Relaxed structures from a DFT study of N on O's site next to a vacancy of La in La2O3 (P-3m1); on the O site with 4 La at a mean 2.39 Å

They can include metastable forms, forms that only their symmetry keeps from distorting, and reference structures, such as a clean host or a free molecule. Many lattices were held, and may come from another functional. Learned potentials proposed many of the starting structures, and made any amorphous part.

A supercell with the defect (47 La, 1 N and 71 O atoms, charge +1, net moment 1 μB), relaxed in HSE06:
119
Lattice="0 13.6321 0 11.8057 -6.816 0 0 -6.816 -12.254" pbc="T T T"
O 0.028 -0.086 -12.234
O 2.025 3.564 -12.239
La 5.852 -1.14 -10.758
La 9.808 -1.148 -10.784
La 7.885 2.236 -10.751
La 5.962 -7.96 -10.709
La 9.9 -7.96 -10.741
La 0.005 -4.515 -10.658
La 3.958 -4.519 -10.652
La 7.845 -4.549 -10.743
La 11.783 -4.506 -10.734
La 1.947 -1.108 -10.7
La 3.916 2.26 -10.687
La 1.968 5.642 -10.658
O 7.845 -2.276 -10.154
O 7.92 -9.106 -10.132
O 1.979 -5.704 -10.061
O 5.914 -5.706 -10.068
O 9.818 -5.671 -10.139
O 3.889 -2.257 -10.056
O 11.772 -2.237 -10.06
O 5.897 1.136 -10.133
O 9.862 1.119 -10.117
O 1.934 1.15 -10.089
O 3.983 4.552 -10.056
O 0.029 -2.271 -10.011
O 5.888 -1.174 -8.355
O 11.789 -11.344 -8.275
O 5.941 -7.978 -8.281
O 9.861 -7.964 -8.316
O 3.98 -4.525 -8.289
O 7.813 -4.485 -8.286
O 11.792 -4.496 -8.33
O 9.777 -1.142 -8.332
O 3.899 2.288 -8.304
O 7.899 2.277 -8.348
O 1.949 -1.122 -8.21
O 1.985 5.554 -8.173
La 9.814 -5.682 -7.662
La 7.83 -2.23 -7.681
La 11.714 -2.232 -7.662
La 5.911 1.116 -7.669
La 4.015 4.522 -7.655
La 7.946 4.519 -7.654
La 5.906 -5.71 -7.623
La 0.012 -2.274 -7.55
La 3.906 -2.261 -7.568
La 1.91 1.139 -7.591
La 9.843 1.149 -7.638
La 1.977 7.943 -7.607
O 11.522 -6.563 -6.182
O 2.007 -3.768 -6.189
O 11.743 -0.049 -6.171
O 4.303 0.174 -6.168
O 9.789 3.408 -6.202
O 7.815 -6.757 -6.145
O 9.871 -3.414 -6.072
O 7.84 -0.014 -6.125
O 5.866 3.342 -6.081
O 3.969 6.881 -6.086
O 5.702 -3.276 -5.964
O 1.968 2.954 -5.85
La 11.659 -4.522 -4.715
La 4.061 2.229 -4.693
La 9.882 -7.899 -4.589
La 3.855 -4.534 -4.618
La 7.815 -4.509 -4.571
La 5.881 -1.055 -4.625
La 9.827 -1.104 -4.603
La 7.914 2.316 -4.575
La 1.976 5.644 -4.584
La 5.911 5.718 -4.6
La 0.051 9.111 -4.578
O 11.79 -2.259 -3.979
O 7.853 -2.238 -3.951
O 3.959 4.527 -4.001
O 9.75 -5.629 -3.887
O 5.997 1.168 -3.872
O 9.856 1.159 -3.931
O 11.595 4.424 -3.896
O 7.883 4.585 -3.945
O 1.978 7.869 -3.9
O 5.869 7.978 -3.929
O 3.551 -1.995 -3.837
N 2.809 -0.883 -3.615
O 2.095 -1.062 -2.455
O 0.161 2.168 -2.325
O 3.819 2.192 -2.287
O 5.854 -1.158 -2.185
O 9.845 -1.133 -2.159
O 1.986 5.622 -2.178
O 5.887 5.681 -2.155
O 3.924 9.149 -2.184
O 7.85 -4.506 -2.125
O 7.89 2.309 -2.114
O 9.841 5.738 -2.116
O 0.052 9.051 -2.092
La 0.002 4.495 -1.553
La 3.943 4.476 -1.562
La 11.796 4.539 -1.603
La 9.864 -5.634 -1.526
La 7.853 -2.224 -1.535
La 5.894 1.136 -1.513
La 9.852 1.144 -1.508
La 7.89 4.584 -1.525
La 1.998 7.893 -1.5
La 5.887 7.963 -1.514
La 3.998 -2.309 -1.305
La 1.98 1.175 -1.23
O 0.168 -0.046 -0.078
O 5.847 -3.362 -0.02
O 9.998 -3.445 -0.045
O 3.873 -0.045 -0.022
O 7.807 -0.003 -0.034
O 1.957 3.309 -0.02
O 5.781 3.352 -0.015
O 9.897 3.458 -0.022
O 3.902 6.832 0.001
O 7.876 6.845 -0.003
